Relaxed structures: Sr2HfPtO6

Hydrostatic pressure was applied to Sr2HfPtO6. The atoms and the lattice relaxed at each pressure.

Sr2HfPtO6 (C2/m), relaxed in HSE06 (VASP):
{"group": "C2/m", "cell": {"a": 9.796, "b": 5.648, "c": 5.698, "beta": 125.44}, "sites": [["Hf", "2d", 0, 0.5, 0.5], ["O", "4i", 0.2471, 0, 0.3055], ["O", "8j", 0.0311, 0.2472, 0.7838], ["Pt", "2a", 0, 0, 0], ["Sr", "4i", 0.2488, 0.5, 0.2444]]}

Sr2HfPtO6 (C2/m), relaxed in PBEsol (VASP):
{"group": "C2/m", "cell": {"a": 9.776, "b": 5.629, "c": 5.699, "beta": 125.47}, "sites": [["Hf", "2d", 0, 0.5, 0.5], ["O", "4i", 0.2473, 0, 0.3104], ["O", "8j", 0.034, 0.2473, 0.7865], ["Pt", "2a", 0, 0, 0], ["Sr", "4i", 0.2484, 0.5, 0.2431]]}

Sr2HfPtO6 (C2/m), at 5 GPa, relaxed in HSE06 (VASP):
{"group": "C2/m", "cell": {"a": 9.714, "b": 5.593, "c": 5.66, "beta": 125.5}, "sites": [["Hf", "2d", 0, 0.5, 0.5], ["O", "4i", 0.247, 0, 0.3084], ["O", "8j", 0.0326, 0.2471, 0.7853], ["Pt", "2a", 0, 0, 0], ["Sr", "4i", 0.2487, 0.5, 0.2443]]}

Sr2HfPtO6 (C2/m), at 5 GPa, relaxed in PBEsol (VASP):
{"group": "C2/m", "cell": {"a": 9.694, "b": 5.571, "c": 5.663, "beta": 125.55}, "sites": [["Hf", "2d", 0, 0.5, 0.5], ["O", "4i", 0.2472, 0, 0.313], ["O", "8j", 0.0353, 0.2471, 0.7877], ["Pt", "2a", 0, 0, 0], ["Sr", "4i", 0.2482, 0.5, 0.2432]]}

Sr2HfPtO6 (C2/m), at 5 GPa, relaxed in r2SCAN (VASP):
{"group": "C2/m", "cell": {"a": 9.742, "b": 5.602, "c": 5.685, "beta": 125.55}, "sites": [["Hf", "2d", 0, 0.5, 0.5], ["O", "4i", 0.2477, 0, 0.311], ["O", "8j", 0.0337, 0.2476, 0.7856], ["Pt", "2a", 0, 0, 0], ["Sr", "4i", 0.2485, 0.5, 0.2441]]}

Sr2HfPtO6 (C2/m), at 10 GPa, relaxed in HSE06 (VASP):
{"group": "C2/m", "cell": {"a": 9.641, "b": 5.543, "c": 5.628, "beta": 125.56}, "sites": [["Hf", "2d", 0, 0.5, 0.5], ["O", "4i", 0.247, 0, 0.311], ["O", "8j", 0.0339, 0.2469, 0.7865], ["Pt", "2a", 0, 0, 0], ["Sr", "4i", 0.2484, 0.5, 0.2442]]}

Sr2HfPtO6 (C2/m), at 10 GPa, relaxed in PBEsol (VASP):
{"group": "C2/m", "cell": {"a": 9.62, "b": 5.519, "c": 5.633, "beta": 125.62}, "sites": [["Hf", "2d", 0, 0.5, 0.5], ["O", "4i", 0.2471, 0, 0.3154], ["O", "8j", 0.0365, 0.2469, 0.7887], ["Pt", "2a", 0, 0, 0], ["Sr", "4i", 0.2479, 0.5, 0.2431]]}

Sr2HfPtO6 (C2/m), at 20 GPa, relaxed in HSE06 (VASP):
{"group": "C2/m", "cell": {"a": 9.514, "b": 5.454, "c": 5.576, "beta": 125.68}, "sites": [["Hf", "2d", 0, 0.5, 0.5], ["O", "4i", 0.2469, 0, 0.3155], ["O", "8j", 0.0363, 0.2466, 0.7886], ["Pt", "2a", 0, 0, 0], ["Sr", "4i", 0.248, 0.5, 0.244]]}

Sr2HfPtO6 (C2/m), at 20 GPa, relaxed in PBEsol (VASP):
{"group": "C2/m", "cell": {"a": 9.495, "b": 5.423, "c": 5.585, "beta": 125.77}, "sites": [["Hf", "2d", 0, 0.5, 0.5], ["O", "4i", 0.247, 0, 0.3198], ["O", "8j", 0.0388, 0.2464, 0.7906], ["Pt", "2a", 0, 0, 0], ["Sr", "4i", 0.2472, 0.5, 0.243]]}

Sr2HfPtO6 (C2/m), at 20 GPa, relaxed in r2SCAN (VASP):
{"group": "C2/m", "cell": {"a": 9.541, "b": 5.458, "c": 5.603, "beta": 125.75}, "sites": [["Hf", "2d", 0, 0.5, 0.5], ["O", "4i", 0.2475, 0, 0.3176], ["O", "8j", 0.0372, 0.2469, 0.7887], ["Pt", "2a", 0, 0, 0], ["Sr", "4i", 0.2477, 0.5, 0.244]]}
